Computed properties of Po6Bi2As4Se3 (C2/m)

Po6Bi2As4Se3 was modelled from Te2As2Se (R-3m; itself a constructed crystal) by replacing Te by Po, then replacing 33.3% of the As by Bi in an ordered pattern.

Structure relaxed by r2SCAN+D3(BJ) in the program VASP. Also run on that structure: the hybrid HSE06+D3(BJ) (VASP).

Computing times, on virtual CPUs of a shared AMD EPYC server
Method | k-points | One run
r2SCAN+D3(BJ) (VASP) | 4×4×3 | 4.6 min on 8 CPUs
SCAN+rVV10 (VASP) | 4×4×3 | 5.5 min on 8 CPUs
HSE06+D3(BJ) (VASP) | 2×2×2 | 5.8 min on 16 CPUs
One run is the wall time to compute the 15-atom cell from scratch, at fixed geometry with those k-points, plus any analysis of its bands, orbitals and charges, which differs between methods.

Spin-orbit coupling is left out of the properties listed below, though the crystal holds Bi. Spin-orbit coupling splits the 6p bands of Po by 2 eV or more, so the gaps, masses and densities of states of a method without it are rough.

Band gap (eV): r2SCAN+D3(BJ) gives 0.22, HSE06+D3(BJ) gives 0.39
Formation energy (eV/atom): r2SCAN+D3(BJ) gives −0.068
Volume per atom (Å³): r2SCAN+D3(BJ) gives 30.48

The r2SCAN+D3(BJ) gap is so narrow that the bands may be crossed or inverted.

At 0 K, the machine-learned potential PET-MAD-S 1.6+D3(BJ) finds no imaginary vibration in a supercell of 60 atoms. Its r2SCAN+D3(BJ) energy of mixing from Po2As2Se and Po2Bi2Se in the R-3m structure is +18 meV/atom.

The crystal is monoclinic (C2/m). Its primitive cell in POSCAR format:
Po6Bi2As4Se3
1.0
-6.2301 -3.597 0.0179
-0.0054 -7.1846 0.009
2.0559 1.187 10.2138
Bi As Se Po
2 4 3 6
Direct
0.0544 0.6667 0.1578
0.2789 0.6667 0.8422
0.3901 0.9979 0.1735
0.7214 0.3354 0.1735
0.6119 0.9979 0.8265
0.9432 0.3354 0.8265
0.9926 0.0147 0
0.3407 0.3186 0
0.6667 0.6667 0
0.2237 0.0267 0.6637
0.5838 0.3066 0.6637
0.8629 0.6667 0.6612
0.1097 0.3066 0.3363
0.4705 0.6667 0.3388
0.7496 0.0267 0.3363